Relaxed structures from a DFT study of a free-standing 0.41 nm thick (111) film of CoAl (Pm-3m); 5 atomic layers, both faces Al-terminated

They can include metastable forms, forms that only their symmetry keeps from distorting, and reference structures, such as a clean host or a free molecule. Many lattices were held, and may come from another functional.

A film (3 Al and 2 Co atoms), relaxed in PBEsol:
5
Lattice="3.9926 0 0 1.9963 3.4577 0 0 0 18.3" pbc="T T F"
Al 3.993 2.305 7.53
Co 0 0 8.4
Al 1.996 1.153 9.15
Co 3.993 2.305 9.9
Al 0 0 10.77
